Relaxed structures from a DFT study of Cu at the Σ7 (321)[-111] symmetric tilt grain boundary in bcc Mo

They can include metastable forms and reference structures, such as a clean host or a free molecule. Learned potentials proposed many of the starting structures, and made any amorphous part.

A periodic cell (CuMo149), relaxed in r2SCAN with the first 20 atoms held:
150
Lattice="7.2764 6.8065 0 -6.3669 6.8065 0 0 0 25.7458" pbc="T T T"
Mo -0.894 1.156 0.536
Mo -4.533 7.961 0.536
Mo -1.804 7.962 0.536
Mo 0.925 7.962 0.536
Mo 3.654 7.962 0.536
Mo -1.869 3.673 0.943
Mo 0.859 3.672 0.943
Mo 3.588 3.673 0.943
Mo -0.05 10.479 0.943
Mo 2.678 10.479 0.943
Mo 0.036 1.312 23.963
Mo -3.602 8.119 23.963
Mo -0.873 8.119 23.963
Mo 1.855 8.119 23.963
Mo 4.584 8.119 23.963
Mo -2.767 5.698 24.999
Mo -0.039 5.698 24.999
Mo 2.69 5.698 24.999
Mo 5.419 5.698 24.999
Mo 1.78 12.504 24.999
Mo -5.475 5.995 2.05
Mo -2.746 5.995 2.048
Mo -0.017 5.996 2.049
Mo 2.712 5.996 2.048
Mo 5.439 5.995 2.049
Mo -0.022 1.681 2.904
Mo -3.659 8.488 2.902
Mo -0.931 8.487 2.904
Mo 1.798 8.487 2.903
Mo 4.526 8.487 2.904
Mo -3.65 4.066 3.644
Mo -0.921 4.065 3.643
Mo 1.809 4.066 3.642
Mo -1.83 10.872 3.644
Mo 0.898 10.871 3.645
Mo -4.581 6.497 4.546
Mo -1.851 6.498 4.545
Mo 0.878 6.497 4.546
Mo 3.606 6.498 4.549
Mo 6.334 6.498 4.548
Mo -1.852 2.13 5.384
Mo 0.878 2.129 5.381
Mo -2.758 8.936 5.384
Mo -0.028 8.937 5.385
Mo 2.697 8.937 5.386
Mo -2.753 4.547 6.202
Mo -0.019 4.549 6.204
Mo 2.71 4.548 6.204
Mo -0.934 11.354 6.205
Mo 1.793 11.355 6.206
Mo -0.03 0.181 7.063
Mo -3.664 6.986 7.058
Mo -0.931 6.985 7.061
Mo 1.798 6.988 7.068
Mo 4.522 6.986 7.066
Mo -0.938 2.608 7.929
Mo 1.791 2.609 7.925
Mo -1.843 9.415 7.932
Mo 0.881 9.412 7.936
Mo 3.606 9.411 7.936
Mo -4.575 5.018 8.717
Mo -1.834 5.021 8.711
Mo 0.895 5.015 8.712
Mo 3.615 5.018 8.734
Mo -0.038 11.823 8.738
Mo -5.477 7.48 9.569
Mo -2.741 7.486 9.563
Mo -0.005 7.479 9.582
Mo 2.707 7.47 9.588
Mo 5.434 7.478 9.585
Mo -2.745 3.059 10.531
Mo -0.022 3.062 10.533
Mo 2.706 3.057 10.522
Mo -0.924 9.862 10.558
Mo 1.807 9.862 10.556
Mo -3.682 5.468 11.103
Mo -0.96 5.471 11.096
Mo 0.846 12.273 11.122
Mo 1.753 5.455 11.155
Mo 4.435 5.465 11.164
Mo -0.881 1.121 12.118
Mo -4.537 7.905 12.098
Mo -1.795 7.909 12.126
Mo 0.965 7.888 12.148
Mo 3.696 7.912 12.173
Mo -2.754 5.699 13.416
Mo 0.004 5.667 13.41
Cu 2.745 5.699 13.449
Mo 5.444 5.703 13.417
Mo 1.821 12.501 13.416
Mo -2.62 9.987 13.659
Mo -1.741 3.191 13.797
Mo 1.01 3.241 13.77
Mo 0.069 9.971 13.786
Mo 2.793 9.975 13.804
Mo -1.783 7.648 14.9
Mo 0.976 7.619 14.89
Mo -4.515 7.675 14.897
Mo 3.696 7.672 14.89
Mo 6.407 7.671 14.903
Mo 1.833 5.139 15.748
Mo 4.527 5.167 15.712
Mo 0.928 11.955 15.749
Mo -3.609 5.146 15.762
Mo -0.886 5.14 15.766
Mo 0.014 2.761 16.496
Mo 2.745 2.773 16.485
Mo -0.889 9.563 16.466
Mo 1.836 9.567 16.494
Mo 4.559 9.565 16.51
Mo -5.42 7.129 17.397
Mo -2.695 7.136 17.396
Mo 0.039 7.13 17.389
Mo 2.761 7.121 17.399
Mo 5.493 7.127 17.395
Mo -1.786 4.686 18.235
Mo 0.939 4.678 18.248
Mo 3.669 4.682 18.225
Mo 0.017 11.492 18.214
Mo 2.753 11.489 18.233
Mo -1.799 9.069 19.046
Mo 0.924 9.066 19.049
Mo -0.892 2.26 19.054
Mo 1.838 2.262 19.053
Mo 3.655 9.064 19.051
Mo -3.618 6.622 19.912
Mo -0.89 6.619 19.911
Mo 1.842 6.622 19.908
Mo 4.57 6.62 19.912
Mo 0.93 13.427 19.911
Mo -2.71 4.188 20.783
Mo 0.022 4.188 20.783
Mo 2.752 4.187 20.78
Mo -0.889 10.994 20.78
Mo 1.836 10.995 20.778
Mo 0.92 1.775 21.568
Mo -2.718 8.582 21.564
Mo 0.01 8.582 21.564
Mo 2.738 8.582 21.566
Mo 5.467 8.581 21.567
Mo -4.543 6.11 22.43
Mo -1.815 6.11 22.429
Mo 0.914 6.109 22.429
Mo 3.641 6.109 22.428
Mo 6.371 6.11 22.429
Mo -0.913 3.73 23.399
Mo 1.815 3.731 23.399
Mo -1.825 10.537 23.398
Mo 0.903 10.537 23.398
Mo 3.632 10.536 23.396

A periodic cell (CuMo149), relaxed in r2SCAN with the first 20 atoms held:
150
Lattice="7.2764 6.8065 0 -6.3669 6.8065 0 0 0 25.7458" pbc="T T T"
Mo -0.894 1.156 0.536
Mo -4.533 7.961 0.536
Mo -1.804 7.962 0.536
Mo 0.925 7.962 0.536
Mo 3.654 7.962 0.536
Mo -1.869 3.673 0.943
Mo 0.859 3.672 0.943
Mo 3.588 3.673 0.943
Mo -0.05 10.479 0.943
Mo 2.678 10.479 0.943
Mo 0.036 1.312 23.963
Mo -3.602 8.119 23.963
Mo -0.873 8.119 23.963
Mo 1.855 8.119 23.963
Mo 4.584 8.119 23.963
Mo -2.767 5.698 24.999
Mo -0.039 5.698 24.999
Mo 2.69 5.698 24.999
Mo 5.419 5.698 24.999
Mo 1.78 12.504 24.999
Mo -0.026 6.012 2.047
Mo 2.705 6.014 2.049
Mo -5.484 6.012 2.051
Mo -2.755 6.012 2.05
Mo 5.431 6.012 2.05
Mo -0.031 1.708 2.9
Mo -3.67 8.514 2.901
Mo -0.94 8.517 2.902
Mo 1.789 8.517 2.902
Mo 4.519 8.518 2.901
Mo -3.661 4.1 3.647
Mo -0.932 4.099 3.641
Mo 1.798 4.097 3.636
Mo -1.838 10.904 3.643
Mo 0.89 10.904 3.645
Mo -4.591 6.538 4.546
Mo -1.863 6.54 4.545
Mo 0.867 6.541 4.545
Mo 3.595 6.542 4.546
Mo 6.324 6.539 4.547
Mo -1.863 2.178 5.386
Mo 0.865 2.18 5.385
Mo -2.773 8.988 5.384
Mo -0.045 8.99 5.385
Mo 2.684 8.988 5.385
Mo -2.769 4.604 6.205
Mo -0.032 4.605 6.193
Mo 2.698 4.602 6.184
Mo -0.942 11.407 6.2
Mo 1.77 11.412 6.219
Mo -0.036 0.239 7.058
Mo -3.679 7.051 7.061
Mo -0.951 7.061 7.061
Mo 1.778 7.063 7.057
Mo 4.51 7.051 7.057
Mo -0.956 2.672 7.927
Mo 1.773 2.674 7.933
Mo -1.864 9.491 7.942
Mo 3.594 9.486 7.936
Mo 0.87 9.484 7.954
Mo -4.599 5.093 8.726
Mo -1.852 5.086 8.699
Mo 0.869 5.078 8.681
Mo 3.574 5.068 8.666
Mo -0.085 11.906 8.752
Mo 2.736 7.54 9.576
Mo -5.472 7.586 9.578
Mo -2.758 7.588 9.575
Mo -0.036 7.577 9.572
Mo 5.453 7.581 9.566
Mo -2.754 3.132 10.554
Mo -0.005 3.14 10.56
Mo 2.745 3.185 10.602
Mo -0.914 9.948 10.641
Mo 1.793 9.942 10.569
Mo 1.726 5.569 11.035
Cu 4.396 5.602 10.993
Mo -3.691 5.552 11.079
Mo -0.984 5.554 11.065
Mo 0.792 12.354 11.112
Mo -0.912 1.119 12.122
Mo -4.536 7.929 12.137
Mo -1.798 7.928 12.145
Mo 0.951 7.918 12.127
Mo 3.664 7.93 12.12
Mo 5.485 5.524 13.306
Mo 2.797 5.572 13.288
Mo -2.731 5.619 13.388
Mo 0.027 5.607 13.367
Mo 1.836 12.421 13.389
Mo -1.755 3.11 13.828
Mo 0.967 3.099 13.827
Mo -2.678 9.894 13.844
Mo 0.064 9.913 13.809
Mo 2.805 9.913 13.832
Mo 6.395 7.548 14.883
Mo -4.512 7.565 14.914
Mo -1.77 7.564 14.914
Mo 0.969 7.552 14.893
Mo 3.686 7.553 14.878
Mo -0.87 5.079 15.747
Mo 1.866 5.083 15.725
Mo 4.598 5.079 15.701
Mo 0.942 11.888 15.747
Mo -3.6 5.083 15.761
Mo 0.027 2.694 16.498
Mo 2.758 2.696 16.506
Mo -0.876 9.498 16.499
Mo 1.848 9.494 16.494
Mo 4.578 9.494 16.495
Mo -5.417 7.068 17.398
Mo -2.683 7.067 17.403
Mo 0.051 7.063 17.395
Mo 2.782 7.058 17.382
Mo 5.501 7.063 17.386
Mo -1.777 4.627 18.233
Mo 0.951 4.629 18.227
Mo 3.677 4.629 18.227
Mo 0.035 11.435 18.228
Mo 2.767 11.432 18.231
Mo 3.666 9.016 19.05
Mo -0.883 2.212 19.052
Mo 1.845 2.212 19.055
Mo -1.79 9.019 19.054
Mo 0.941 9.015 19.05
Mo -3.61 6.58 19.914
Mo -0.879 6.579 19.912
Mo 1.848 6.579 19.911
Mo 4.576 6.58 19.909
Mo 0.936 13.386 19.912
Mo -2.702 4.156 20.783
Mo 0.028 4.156 20.784
Mo 2.757 4.156 20.779
Mo -0.882 10.962 20.78
Mo 1.846 10.961 20.783
Mo 0.925 1.748 21.566
Mo -2.713 8.555 21.566
Mo 0.017 8.554 21.565
Mo 2.745 8.554 21.565
Mo 5.472 8.553 21.565
Mo -4.539 6.092 22.431
Mo -1.81 6.092 22.433
Mo 0.919 6.092 22.431
Mo 3.646 6.09 22.43
Mo 6.374 6.091 22.431
Mo -0.911 3.72 23.403
Mo 1.817 3.721 23.405
Mo -1.821 10.528 23.4
Mo 0.908 10.528 23.401
Mo 3.637 10.527 23.403

A periodic cell (CuMo150), relaxed in r2SCAN with the first 20 atoms held:
151
Lattice="7.2764 6.8065 0 -6.3669 6.8065 0 0 0 25.7458" pbc="T T T"
Mo -0.894 1.156 0.536
Mo -4.533 7.961 0.536
Mo -1.804 7.962 0.536
Mo 0.925 7.962 0.536
Mo 3.654 7.962 0.536
Mo -1.869 3.673 0.943
Mo 0.859 3.672 0.943
Mo 3.588 3.673 0.943
Mo -0.05 10.479 0.943
Mo 2.678 10.479 0.943
Mo 0.036 1.312 23.963
Mo -3.602 8.119 23.963
Mo -0.873 8.119 23.963
Mo 1.855 8.119 23.963
Mo 4.584 8.119 23.963
Mo -2.767 5.698 24.999
Mo -0.039 5.698 24.999
Mo 2.69 5.698 24.999
Mo 5.419 5.698 24.999
Mo 1.78 12.504 24.999
Mo -5.459 6.008 2.03
Mo -2.73 6.009 2.031
Mo 0 6.008 2.028
Mo 2.729 6.008 2.029
Mo 5.456 6.006 2.03
Mo -0.004 1.701 2.88
Mo -3.641 8.508 2.879
Mo -0.913 8.51 2.88
Mo 1.814 8.508 2.883
Mo 4.542 8.508 2.882
Mo -3.631 4.091 3.616
Mo -0.902 4.089 3.616
Mo 1.829 4.09 3.615
Mo -1.809 10.897 3.618
Mo 0.916 10.896 3.619
Mo -4.554 6.53 4.515
Mo -1.824 6.531 4.511
Mo 0.905 6.531 4.512
Mo 3.635 6.529 4.515
Mo 6.36 6.529 4.515
Mo -1.82 2.168 5.343
Mo 0.915 2.168 5.336
Mo -2.724 8.978 5.342
Mo -0.004 8.979 5.349
Mo 2.727 8.977 5.348
Mo -2.718 4.592 6.158
Mo 0.02 4.592 6.152
Mo 2.748 4.592 6.157
Mo -0.896 11.398 6.17
Mo 1.826 11.399 6.163
Mo 0.011 0.229 7.019
Mo -3.628 7.037 7.013
Mo -0.899 7.045 7.014
Mo 1.831 7.039 7.015
Mo 4.559 7.033 7.02
Mo -0.875 2.653 7.848
Mo 1.855 2.658 7.85
Mo -1.811 9.477 7.89
Mo 0.917 9.473 7.891
Mo 3.641 9.463 7.862
Mo -1.795 5.086 8.623
Mo 0.951 5.083 8.639
Mo -4.531 5.085 8.659
Mo 3.667 5.075 8.672
Mo 0.024 11.879 8.681
Mo -5.415 7.529 9.532
Mo 2.748 7.539 9.534
Mo 5.492 7.541 9.536
Mo -2.714 7.561 9.533
Mo 0.029 7.584 9.515
Mo -2.727 3.101 10.31
Mo 0.132 3.108 10.341
Mo 2.783 3.117 10.508
Mo -0.872 9.933 10.524
Mo 1.857 9.918 10.502
Mo -0.884 5.667 10.971
Mo -3.624 5.515 11.065
Mo 1.815 5.568 11.051
Mo 4.532 5.56 11.076
Mo 0.91 12.339 11.077
Mo -0.823 1.126 12.106
Mo -4.474 7.935 12.112
Mo -1.739 7.951 12.136
Mo 1.007 7.958 12.129
Mo 3.735 7.978 12.136
Cu -1.352 3.667 12.253
Mo -0.021 5.616 13.407
Mo 2.691 5.641 13.393
Mo 5.435 5.64 13.402
Mo -2.752 5.655 13.428
Mo 1.814 12.451 13.412
Mo 0.904 3.113 13.89
Mo -2.741 9.932 13.852
Mo 0.004 9.934 13.868
Mo 2.687 9.927 13.911
Mo -1.951 3.06 14.368
Mo -4.58 7.595 14.935
Mo -1.855 7.587 14.928
Mo 0.863 7.58 14.925
Mo 3.573 7.547 14.959
Mo 6.326 7.554 14.974
Mo -3.685 5.124 15.836
Mo -0.928 5.1 15.823
Mo 1.793 5.081 15.783
Mo 4.522 5.088 15.781
Mo 0.891 11.909 15.787
Mo 2.696 2.705 16.538
Mo -0.948 9.517 16.53
Mo 1.767 9.51 16.548
Mo -0.002 2.69 16.612
Mo 4.482 9.492 16.657
Mo -2.745 7.084 17.439
Mo -0.016 7.076 17.432
Mo 2.7 7.061 17.441
Mo -5.475 7.081 17.45
Mo 5.439 7.059 17.457
Mo -1.832 4.643 18.298
Mo 0.901 4.634 18.281
Mo 3.624 4.632 18.271
Mo -0.015 11.437 18.272
Mo 2.706 11.448 18.292
Mo -0.926 2.218 19.113
Mo 1.812 2.218 19.106
Mo -1.838 9.027 19.084
Mo 0.882 9.023 19.089
Mo 3.606 9.021 19.114
Mo -3.65 6.587 19.95
Mo -0.92 6.586 19.948
Mo 1.804 6.581 19.949
Mo 4.535 6.577 19.949
Mo 0.897 13.391 19.953
Mo -2.737 4.163 20.825
Mo -0.005 4.159 20.821
Mo 2.724 4.159 20.815
Mo -0.917 10.966 20.812
Mo 1.807 10.969 20.822
Mo 0.904 1.752 21.592
Mo -2.733 8.558 21.589
Mo -0.01 8.559 21.585
Mo 2.717 8.557 21.587
Mo 5.448 8.559 21.595
Mo -4.56 6.093 22.454
Mo -1.83 6.093 22.453
Mo 0.898 6.093 22.453
Mo 3.627 6.091 22.451
Mo 6.354 6.092 22.454
Mo -0.921 3.721 23.424
Mo 1.807 3.72 23.422
Mo -1.832 10.527 23.421
Mo 0.896 10.526 23.42
Mo 3.625 10.526 23.424

A periodic cell (CuMo149), relaxed in r2SCAN with the first 20 atoms held:
150
Lattice="7.2764 6.8065 0 -6.3669 6.8065 0 0 0 25.7458" pbc="T T T"
Mo -0.894 1.156 0.536
Mo -4.533 7.961 0.536
Mo -1.804 7.962 0.536
Mo 0.925 7.962 0.536
Mo 3.654 7.962 0.536
Mo -1.869 3.673 0.943
Mo 0.859 3.672 0.943
Mo 3.588 3.673 0.943
Mo -0.05 10.479 0.943
Mo 2.678 10.479 0.943
Mo 0.036 1.312 23.963
Mo -3.602 8.119 23.963
Mo -0.873 8.119 23.963
Mo 1.855 8.119 23.963
Mo 4.584 8.119 23.963
Mo -2.767 5.698 24.999
Mo -0.039 5.698 24.999
Mo 2.69 5.698 24.999
Mo 5.419 5.698 24.999
Mo 1.78 12.504 24.999
Mo -5.475 5.993 2.047
Mo -2.746 5.993 2.046
Mo -0.018 5.994 2.047
Mo 2.71 5.993 2.047
Mo 5.439 5.993 2.046
Mo -0.021 1.677 2.902
Mo -3.659 8.483 2.902
Mo -0.93 8.483 2.903
Mo 1.798 8.483 2.903
Mo 4.526 8.484 2.902
Mo -3.65 4.063 3.642
Mo -0.921 4.062 3.64
Mo 1.807 4.062 3.641
Mo -1.832 10.868 3.643
Mo 0.897 10.869 3.64
Mo -4.579 6.493 4.544
Mo -1.85 6.494 4.546
Mo 0.877 6.493 4.547
Mo 3.605 6.494 4.545
Mo 6.334 6.493 4.543
Mo -1.851 2.126 5.379
Mo 0.88 2.126 5.38
Mo -2.759 8.932 5.38
Mo -0.031 8.933 5.381
Mo 2.696 8.932 5.381
Mo -2.749 4.543 6.201
Mo -0.023 4.543 6.203
Mo 2.706 4.542 6.201
Mo -0.933 11.348 6.2
Mo 1.797 11.349 6.202
Mo -0.026 0.175 7.053
Mo -3.661 6.981 7.058
Mo -0.936 6.982 7.065
Mo 1.789 6.983 7.064
Mo 4.518 6.982 7.057
Mo -0.936 2.601 7.922
Mo 1.793 2.599 7.923
Mo -1.847 9.404 7.93
Mo 0.878 9.407 7.93
Mo 3.608 9.41 7.924
Mo -4.566 5.015 8.711
Mo -1.837 5.014 8.726
Mo 0.887 5.013 8.721
Mo 3.61 5.011 8.718
Mo -0.03 11.818 8.71
Mo -5.475 7.464 9.566
Mo -2.744 7.471 9.585
Mo -0.025 7.471 9.597
Mo 2.707 7.471 9.576
Mo 5.436 7.474 9.565
Mo 2.706 3.043 10.525
Mo -2.744 3.052 10.521
Mo -0.022 3.052 10.513
Mo -0.933 9.851 10.549
Mo 1.803 9.867 10.524
Mo -0.954 5.448 11.143
Mo 1.755 5.443 11.139
Mo -3.671 5.456 11.135
Mo 4.486 5.451 11.115
Mo 0.859 12.268 11.097
Mo -0.903 1.095 12.114
Mo -4.551 7.902 12.102
Mo 0.938 7.924 12.124
Mo 3.658 7.912 12.114
Mo -1.818 7.928 12.198
Mo 2.688 5.73 13.446
Mo 5.444 5.687 13.423
Mo 1.782 12.473 13.421
Mo -2.775 5.718 13.457
Mo -0.067 5.793 13.478
Mo -2.723 10.026 13.641
Mo 0.952 3.202 13.727
Mo -1.775 3.206 13.755
Mo -0.009 9.945 13.847
Mo 2.769 9.98 13.784
Mo -4.529 7.644 14.879
Cu -1.75 7.708 14.918
Mo 0.968 7.682 14.945
Mo 3.676 7.67 14.917
Mo 6.399 7.67 14.899
Mo -3.615 5.161 15.779
Mo -0.904 5.151 15.775
Mo 1.837 5.154 15.771
Mo 4.57 5.155 15.77
Mo 0.933 11.96 15.774
Mo 2.784 2.725 16.431
Mo 0.027 2.765 16.484
Mo -0.885 9.587 16.503
Mo 1.844 9.579 16.517
Mo 4.562 9.57 16.502
Mo -5.42 7.137 17.392
Mo -2.706 7.131 17.416
Mo -0.002 7.143 17.373
Mo 2.765 7.13 17.412
Mo 5.498 7.138 17.403
Mo -1.789 4.68 18.244
Mo 0.951 4.672 18.224
Mo 3.668 4.685 18.235
Mo 0.031 11.5 18.247
Mo 2.754 11.488 18.244
Mo 1.839 2.268 19.049
Mo -0.887 2.267 19.052
Mo -1.803 9.071 19.05
Mo 0.928 9.067 19.06
Mo 3.66 9.067 19.064
Mo -3.614 6.624 19.915
Mo -0.885 6.62 19.916
Mo 1.83 6.625 19.904
Mo 4.57 6.623 19.917
Mo 0.936 13.434 19.915
Mo -2.707 4.191 20.782
Mo 0.023 4.19 20.783
Mo 2.748 4.188 20.782
Mo -0.889 10.996 20.782
Mo 1.841 10.998 20.787
Mo 0.922 1.775 21.563
Mo -2.719 8.585 21.562
Mo 0.01 8.584 21.567
Mo 2.74 8.583 21.569
Mo 5.47 8.585 21.57
Mo -4.542 6.11 22.434
Mo -1.813 6.113 22.427
Mo 0.916 6.11 22.43
Mo 3.642 6.112 22.428
Mo 6.371 6.111 22.432
Mo -0.914 3.731 23.395
Mo 1.815 3.731 23.399
Mo -1.824 10.537 23.399
Mo 0.903 10.537 23.4
Mo 3.632 10.538 23.401

A periodic cell (CuMo149), relaxed in r2SCAN with the first 20 atoms held:
150
Lattice="7.2764 6.8065 0 -6.3669 6.8065 0 0 0 25.7458" pbc="T T T"
Mo -0.894 1.156 0.536
Mo -4.533 7.961 0.536
Mo -1.804 7.962 0.536
Mo 0.925 7.962 0.536
Mo 3.654 7.962 0.536
Mo -1.869 3.673 0.943
Mo 0.859 3.672 0.943
Mo 3.588 3.673 0.943
Mo -0.05 10.479 0.943
Mo 2.678 10.479 0.943
Mo 0.036 1.312 23.963
Mo -3.602 8.119 23.963
Mo -0.873 8.119 23.963
Mo 1.855 8.119 23.963
Mo 4.584 8.119 23.963
Mo -2.767 5.698 24.999
Mo -0.039 5.698 24.999
Mo 2.69 5.698 24.999
Mo 5.419 5.698 24.999
Mo 1.78 12.504 24.999
Mo -5.469 5.995 2.047
Mo -2.739 5.993 2.044
Mo -0.012 5.993 2.047
Mo 2.716 5.994 2.046
Mo 5.444 5.995 2.047
Mo -0.015 1.679 2.9
Mo -3.653 8.485 2.902
Mo -0.926 8.484 2.903
Mo 1.803 8.484 2.902
Mo 4.532 8.485 2.901
Mo -3.642 4.064 3.64
Mo -0.913 4.064 3.643
Mo 1.816 4.063 3.642
Mo -1.823 10.869 3.642
Mo 0.903 10.869 3.641
Mo -4.569 6.495 4.541
Mo -1.841 6.496 4.546
Mo 0.887 6.496 4.545
Mo 3.613 6.496 4.547
Mo 6.343 6.497 4.542
Mo -1.839 2.13 5.378
Mo 0.892 2.126 5.383
Mo -2.748 8.935 5.386
Mo -0.02 8.935 5.382
Mo 2.708 8.935 5.379
Mo -2.737 4.547 6.202
Mo -0.006 4.546 6.202
Mo 2.717 4.546 6.199
Mo -0.921 11.351 6.201
Mo 1.808 11.354 6.197
Mo -0.01 0.181 7.057
Mo -3.647 6.985 7.058
Mo -0.917 6.984 7.063
Mo 1.798 6.987 7.072
Mo 4.534 6.987 7.056
Mo -0.919 2.607 7.924
Mo 1.81 2.607 7.931
Mo -1.835 9.412 7.932
Mo 0.897 9.408 7.926
Mo 3.624 9.411 7.92
Mo -4.558 5.012 8.707
Mo -1.823 5.014 8.71
Mo 0.913 5.008 8.724
Mo 3.631 5.016 8.715
Mo -0.009 11.829 8.703
Mo -5.456 7.483 9.574
Mo -2.736 7.481 9.569
Mo -0.028 7.486 9.614
Mo 2.729 7.474 9.573
Mo 5.457 7.484 9.57
Mo -2.729 3.052 10.518
Mo 0.006 3.058 10.526
Mo -0.884 9.877 10.507
Mo 1.825 9.875 10.527
Mo 2.764 3.014 10.585
Mo -3.673 5.476 11.1
Mo -0.957 5.457 11.098
Mo 1.786 5.455 11.112
Mo 4.514 5.452 11.114
Mo 0.874 12.272 11.098
Mo -0.867 1.113 12.123
Mo -4.535 7.888 12.125
Mo 0.994 7.931 12.118
Mo 3.673 7.918 12.123
Cu -1.741 7.956 12.114
Mo -2.762 5.707 13.409
Mo 2.706 5.704 13.425
Mo 5.448 5.702 13.422
Mo -0.031 5.752 13.399
Mo 1.79 12.49 13.418
Mo 0.047 9.972 13.739
Mo -1.766 3.196 13.779
Mo 0.949 3.196 13.775
Mo -2.725 10.008 13.755
Mo 2.774 9.984 13.8
Mo -1.819 7.687 14.836
Mo -4.547 7.659 14.911
Mo 0.929 7.662 14.914
Mo 3.658 7.664 14.92
Mo 6.375 7.661 14.913
Mo -3.615 5.156 15.748
Mo 1.825 5.15 15.761
Mo 4.559 5.146 15.763
Mo -0.896 5.157 15.753
Mo 0.922 11.95 15.77
Mo 0.001 2.769 16.499
Mo 2.728 2.766 16.482
Mo -0.914 9.565 16.487
Mo 1.82 9.576 16.498
Mo 4.552 9.576 16.506
Mo -5.435 7.13 17.403
Mo -2.712 7.134 17.389
Mo 0.011 7.135 17.385
Mo 2.75 7.129 17.405
Mo 5.481 7.13 17.407
Mo -1.801 4.689 18.233
Mo 0.926 4.686 18.238
Mo 3.656 4.686 18.236
Mo 0.015 11.489 18.239
Mo 2.747 11.495 18.241
Mo -1.812 9.068 19.05
Mo -0.9 2.264 19.059
Mo 1.828 2.262 19.055
Mo 0.916 9.069 19.054
Mo 3.647 9.071 19.057
Mo -3.624 6.624 19.915
Mo -0.9 6.625 19.913
Mo 1.828 6.625 19.913
Mo 4.56 6.623 19.918
Mo 0.922 13.43 19.919
Mo -2.714 4.192 20.785
Mo 0.013 4.191 20.784
Mo 2.743 4.19 20.783
Mo -0.896 10.995 20.785
Mo 1.833 10.996 20.782
Mo 0.915 1.778 21.568
Mo -2.725 8.584 21.569
Mo 0.003 8.585 21.568
Mo 2.732 8.584 21.568
Mo 5.462 8.585 21.569
Mo -4.546 6.11 22.431
Mo -1.818 6.111 22.429
Mo 0.909 6.11 22.431
Mo 3.638 6.111 22.431
Mo 6.368 6.11 22.431
Mo -0.918 3.731 23.4
Mo 1.81 3.731 23.401
Mo -1.828 10.537 23.399
Mo 0.901 10.537 23.403
Mo 3.629 10.538 23.399
